Relaxed point defects in BeHgTe2 (I-42d)

Each is one defect in a periodic cell, named by the atoms that it adds and removes. Nearby atoms may have rearranged, and its site needn't be the most stable one. Unless it was free, the lattice is the bulk crystal's, which may come from another functional.

One interstitial H atom (Be12HHg12Te24, charge +1), loosely relaxed in HSE06:
49
Lattice="3.0632 -9.1897 -5.9028 3.0632 9.1897 -5.9028 9.1897 -3.0632 5.9028" pbc="T T T"
Be 6.127 -3.023 -8.901
Hg 9.669 -0.324 -8.428
Te 4.606 -4.227 -7.392
Te 4.588 1.892 -7.374
Te 7.625 -1.824 -7.347
Hg 6.269 -6.007 -5.996
Be 9.197 -3.045 -5.903
Hg 6.111 0.072 -5.85
Hg 6.071 6.124 -5.9
Hg 12.289 0.015 -5.826
Te 4.104 -7.427 -4.603
Te 7.99 -4.529 -4.394
Te 14.096 -4.547 -4.442
Te 4.27 -1.496 -4.426
Te 10.399 -1.502 -4.425
Te 7.978 1.575 -4.421
Te 4.262 4.604 -4.419
H 5.009 -8.486 -3.649
Be 9.218 -6.087 -2.978
Be 3.047 0.033 -2.965
Be 9.19 0.035 -2.963
Be 2.994 -6.015 -2.913
Hg 6.116 -2.994 -2.923
Hg 12.259 -3.02 -2.944
Hg 6.137 3.109 -2.932
Hg 12.22 3.112 -2.902
Te 10.694 -10.99 -1.521
Te 4.593 -4.871 -1.482
Te 10.729 -4.874 -1.488
Te 1.532 -1.173 -1.47
Te 7.682 -1.178 -1.473
Te 4.604 1.226 -1.49
Te 10.715 1.237 -1.473
Te 7.67 4.948 -1.476
Te 7.712 -7.262 -1.439
Be 6.098 -6.101 -0.006
Be 12.259 -6.08 -0.02
Hg 9.2 -3.04 0.016
Be 6.155 0.042 -0.019
Be 12.239 0.023 -0.008
Hg 9.192 3.087 0.001
Te 4.972 -1.577 1.396
Te 11.026 -7.57 1.481
Te 7.353 -4.592 1.46
Te 11.036 -1.498 1.473
Te 7.34 1.565 1.472
Be 6.144 -3.078 2.915
Hg 9.203 0.047 2.933
Be 9.113 -3.058 5.827

One interstitial H atom (Be12HHg12Te24, charge -1), relaxed in HSE06:
49
Lattice="3.0632 -9.1897 -5.9028 3.0632 9.1897 -5.9028 9.1897 -3.0632 5.9028" pbc="T T T"
Be 5.36 2.454 -9.495
Be 6.156 -3.026 -8.845
Te 4.629 -4.237 -7.365
Te 7.694 -1.819 -7.356
Te 4.639 1.861 -7.228
Be 3.092 -3.02 -5.91
Be 9.225 -3.021 -5.879
Hg 6.166 -6.08 -5.845
Hg 6.199 -0.014 -5.778
Be 3.08 3.083 -5.85
Te 4.328 -7.699 -4.491
Te 8.005 -4.533 -4.402
Te 14.135 -4.543 -4.378
Te 4.324 -1.539 -4.38
Te 10.433 -1.477 -4.416
Te 8.034 1.589 -4.387
Te 4.303 4.635 -4.396
H 13.696 -1.389 -4.325
Be 9.205 -6.085 -2.96
Hg 6.152 -9.148 -2.93
Be 3.1 0.002 -2.936
Be 9.224 0.031 -2.939
Hg 6.154 3.111 -2.915
Hg 6.131 -3.101 -2.753
Hg 12.292 -2.959 -2.849
Te 10.749 -11.026 -1.462
Te 7.649 -7.258 -1.497
Te 4.595 -4.991 -1.477
Te 10.738 -4.885 -1.476
Te 1.595 -1.238 -1.461
Te 4.624 1.24 -1.453
Te 7.706 -1.175 -1.441
Te 10.756 1.23 -1.442
Te 7.705 4.951 -1.438
Hg 9.186 -9.129 -0.054
Be 6.152 -6.033 0.014
Hg 3.187 -3.124 -0.017
Hg 9.24 -3.044 0.043
Be 0.062 -0.028 -0.026
Be 6.158 0.025 0.017
Hg 9.252 3.099 0.067
Te 11.012 -7.583 1.413
Te 7.378 -4.552 1.511
Te 4.945 -1.498 1.497
Te 11.067 -1.507 1.527
Te 7.367 1.565 1.495
Hg 9.218 -6.106 2.975
Be 6.161 -3.024 2.962
Hg 9.205 0.025 2.999

One interstitial H atom (Be12HHg12Te24, atomic moments summing to 0.6 μB), loosely relaxed in HSE06:
49
Lattice="3.0632 -9.1897 -5.9028 3.0632 9.1897 -5.9028 9.1897 -3.0632 5.9028" pbc="T T T"
Be 6.132 -3.025 -8.863
Hg 9.461 -0.162 -8.71
Te 4.606 -4.227 -7.386
Te 4.605 1.892 -7.358
Te 7.648 -1.881 -7.325
Hg 6.222 -6.036 -5.932
Be 9.19 -3.068 -5.877
Be 3.073 -3.023 -5.907
Hg 6.155 0.028 -5.889
Hg 12.269 0.009 -5.854
Hg 6.107 6.147 -5.888
Te 4.003 -7.345 -4.675
Te 7.994 -4.563 -4.37
Te 14.118 -4.535 -4.424
Te 4.272 -1.491 -4.415
Te 10.406 -1.515 -4.413
Te 7.988 1.573 -4.423
Te 4.27 4.613 -4.414
H 5.096 -8.468 -3.764
Be 9.207 0.039 -2.959
Be 9.213 -6.105 -2.928
Be 2.997 -6.017 -2.928
Hg 6.12 -3.005 -2.923
Hg 12.271 -3.019 -2.926
Be 3.046 0.03 -2.943
Hg 6.136 3.093 -2.927
Te 10.665 -11.009 -1.531
Te 4.594 -4.885 -1.483
Te 10.738 -4.869 -1.47
Te 7.694 -1.174 -1.477
Te 4.601 1.226 -1.462
Te 10.732 1.247 -1.472
Te 7.668 4.935 -1.461
Te 7.726 -7.285 -1.415
Te 1.527 -1.166 -1.449
Be 6.129 -6.106 -0.014
Hg 9.196 -3.037 0.028
Be 6.163 0.019 -0.008
Be 12.244 0.025 0.002
Hg 9.211 3.089 0.024
Te 5.013 -1.599 1.411
Te 11.014 -7.577 1.484
Te 7.338 -4.584 1.469
Te 11.038 -1.495 1.49
Te 7.339 1.56 1.485
Hg 9.183 -6.065 2.941
Be 6.13 -3.086 2.922
Hg 9.193 0.043 2.972
Be 9.108 -3.025 5.83
